Relaxed structures: YPdSn

The amount of Zr in YPdSn was varied, by putting it in place of one Y atom in cells of 27 and 18 atoms. In each cell the atoms and the lattice relaxed.

YPdSn (P-62m), relaxed in HSE06:
{"group": "P-62m", "cell": {"a": 7.501, "c": 3.995}, "sites": [["Pd", "1a", 0, 0, 0], ["Pd", "2d", "1/3", "2/3", 0.5], ["Sn", "3g", 0, 0.2567, 0.5], ["Y", "3f", 0, 0.5929, 0]]}

YPdSn (P-62m), relaxed in HSE12s:
{"group": "P-62m", "cell": {"a": 7.501, "c": 3.995}, "sites": [["Pd", "1a", 0, 0, 0], ["Pd", "2d", "1/3", "2/3", 0.5], ["Sn", "3g", 0, 0.2565, 0.5], ["Y", "3f", 0, 0.5928, 0]]}

Zr substituting for Y in YPdSn (P-62m), 11.1% Zr, relaxed in r2SCAN:
27
Lattice="-3.7434 6.4722 -3.9869 7.4903 0 -3.9902 -3.7434 -6.4722 -3.9869" pbc="T T T"
Sn 0.994 -1.661 -9.993
Sn 0.994 1.661 -9.993
Sn -1.942 0 -9.906
Y 2.216 -3.839 -7.967
Y -1.478 -2.639 -7.971
Pd -7.463 0 -7.966
Zr -4.515 0 -7.975
Pd 0.048 0 -7.98
Y 3.068 0 -8
Y -1.478 2.639 -7.971
Y 2.216 3.839 -7.967
Pd -3.753 -2.124 -6.118
Sn -1.947 0 -6.06
Pd -3.753 2.124 -6.118
Sn -2.783 -4.802 -5.964
Pd 3.754 -2.157 -5.986
Sn 0.976 -1.68 -5.975
Sn 5.557 0 -5.968
Sn 0.976 1.68 -5.975
Pd 3.754 2.157 -5.986
Sn -2.783 4.802 -5.964
Pd -0.021 -4.36 -5.844
Pd -0.021 4.36 -5.844
Y -1.547 -2.592 -4.004
Pd -0.005 0 -3.992
Y 3.044 0 -3.96
Y -1.547 2.592 -4.004

Zr substituting for Y in YPdSn (P-62m), 11.1% Zr, relaxed in PBEsol:
27
Lattice="-3.7164 6.428 -3.9314 7.4369 0 -3.9353 -3.7164 -6.428 -3.9314" pbc="T T T"
Sn 0.991 -1.655 -9.856
Sn 0.991 1.655 -9.856
Sn -1.932 0 -9.763
Y 2.199 -3.812 -7.856
Y -1.458 -2.626 -7.859
Pd -7.419 0 -7.854
Zr -4.487 0 -7.865
Pd 0.052 0 -7.869
Y 3.05 0 -7.892
Y -1.458 2.626 -7.859
Y 2.199 3.812 -7.856
Pd -3.724 -2.114 -6.041
Sn -1.938 0 -5.983
Pd -3.724 2.114 -6.041
Sn -2.763 -4.765 -5.884
Pd 3.728 -2.141 -5.903
Sn 0.973 -1.672 -5.889
Sn 5.512 0 -5.884
Sn 0.973 1.672 -5.889
Pd 3.728 2.141 -5.903
Sn -2.763 4.765 -5.884
Pd -0.017 -4.324 -5.755
Pd -0.017 4.324 -5.755
Y -1.542 -2.57 -3.951
Y -1.542 2.57 -3.951
Pd -0.011 0 -3.938
Y 3.026 0 -3.902

Zr substituting for Y in YPdSn (P-62m), 11.1% Zr, relaxed in HSE06:
27
Lattice="-3.7426 6.4751 -3.9661 7.4894 0 -3.9699 -3.7426 -6.4751 -3.9661" pbc="T T T"
Sn 0.995 -1.655 -9.943
Sn -1.938 0 -9.852
Sn 0.995 1.655 -9.943
Y 3.072 0 -7.96
Y 2.215 -3.839 -7.925
Y -1.479 -2.642 -7.931
Pd -7.465 0 -7.923
Zr -4.515 0 -7.932
Pd 0.047 0 -7.94
Y -1.479 2.642 -7.931
Y 2.215 3.839 -7.925
Pd -3.751 -2.126 -6.086
Pd -3.751 2.126 -6.086
Pd 3.756 -2.159 -5.955
Sn -1.942 0 -6.033
Pd 3.756 2.159 -5.955
Sn -2.784 -4.811 -5.932
Sn 0.972 -1.675 -5.945
Sn 5.563 0 -5.937
Sn 0.972 1.675 -5.945
Sn -2.784 4.811 -5.932
Pd -0.02 -4.361 -5.812
Pd -0.02 4.361 -5.812
Y -1.545 -2.595 -3.983
Pd -0.009 0 -3.972
Y -1.545 2.595 -3.983
Y 3.045 0 -3.94

Zr substituting for Y in YPdSn (P-62m), 11.1% Zr, relaxed in HSE12s:
27
Lattice="-3.7385 6.469 -3.9731 7.4806 0 -3.9766 -3.7385 -6.469 -3.9731" pbc="T T T"
Sn 0.992 -1.649 -9.96
Sn 0.992 1.649 -9.96
Sn -1.936 0 -9.871
Pd 0.045 0 -7.954
Y 3.071 0 -7.971
Y 2.211 -3.834 -7.94
Y -1.485 -2.641 -7.946
Pd -7.457 0 -7.936
Zr -4.502 0 -7.945
Y -1.485 2.641 -7.946
Y 2.211 3.834 -7.94
Pd -3.746 -2.126 -6.084
Pd -3.746 2.126 -6.084
Pd 3.751 -2.158 -5.966
Sn 0.968 -1.67 -5.958
Sn -1.938 0 -6.041
Sn 0.968 1.67 -5.958
Pd 3.751 2.158 -5.966
Sn -2.78 -4.812 -5.939
Sn 5.56 0 -5.948
Sn -2.78 4.812 -5.939
Pd -0.02 -4.356 -5.835
Pd -0.02 4.356 -5.835
Y -1.541 -2.6 -3.988
Pd -0.008 0 -3.979
Y 3.043 0 -3.95
Y -1.541 2.6 -3.988

Zr substituting for Y in YPdSn (P-62m), 16.7% Zr, relaxed in r2SCAN:
{"group": "Amm2", "cell": {"a": 7.975, "b": 12.912, "c": 7.472}, "sites": [["Pd", "2a", 0, 0, 0.0098], ["Pd", "2b", 0.5, 0, 0.9982], ["Pd", "8f", 0.2368, 0.1636, 0.4985], ["Sn", "4c", 0.2428, 0, 0.7402], ["Sn", "8f", 0.2499, 0.129, 0.1306], ["Y", "2b", 0.5, 0, 0.4086], ["Y", "4d", 0, 0.2023, 0.7978], ["Y", "4e", 0.5, 0.2022, 0.7961], ["Zr", "2a", 0, 0, 0.3988]]}

Zr substituting for Y in YPdSn (P-62m), 16.7% Zr, relaxed in PBEsol:
{"group": "Amm2", "cell": {"a": 7.86, "b": 12.83, "c": 7.421}, "sites": [["Pd", "2a", 0, 0, 0.0092], ["Pd", "2b", 0.5, 0, 0.9974], ["Pd", "8f", 0.2372, 0.164, 0.4987], ["Sn", "4c", 0.2424, 0, 0.7394], ["Sn", "8f", 0.2501, 0.1294, 0.131], ["Y", "2b", 0.5, 0, 0.4089], ["Y", "4d", 0, 0.2024, 0.798], ["Y", "4e", 0.5, 0.2022, 0.796], ["Zr", "2a", 0, 0, 0.3987]]}

Zr substituting for Y in YPdSn (P-62m), 16.7% Zr, relaxed in HSE06:
{"group": "Amm2", "cell": {"a": 7.934, "b": 12.915, "c": 7.469}, "sites": [["Pd", "2a", 0, 0, 0.0095], ["Pd", "2b", 0.5, 0, 0.9975], ["Pd", "8f", 0.2359, 0.1637, 0.4986], ["Sn", "4c", 0.2422, 0, 0.7407], ["Sn", "8f", 0.25, 0.1285, 0.1305], ["Y", "2b", 0.5, 0, 0.4095], ["Y", "4d", 0, 0.2026, 0.7977], ["Y", "4e", 0.5, 0.2024, 0.7961], ["Zr", "2a", 0, 0, 0.3982]]}

Zr substituting for Y in YPdSn (P-62m), 16.7% Zr, relaxed in HSE12s:
{"group": "Amm2", "cell": {"a": 7.956, "b": 12.897, "c": 7.457}, "sites": [["Pd", "2a", 0, 0, 0.0094], ["Pd", "2b", 0.5, 0, 0.9974], ["Pd", "8f", 0.2375, 0.1639, 0.4987], ["Sn", "4c", 0.2423, 0, 0.741], ["Sn", "8f", 0.2498, 0.128, 0.1303], ["Y", "2b", 0.5, 0, 0.4097], ["Y", "4d", 0, 0.203, 0.7972], ["Y", "4e", 0.5, 0.2026, 0.7959], ["Zr", "2a", 0, 0, 0.3994]]}
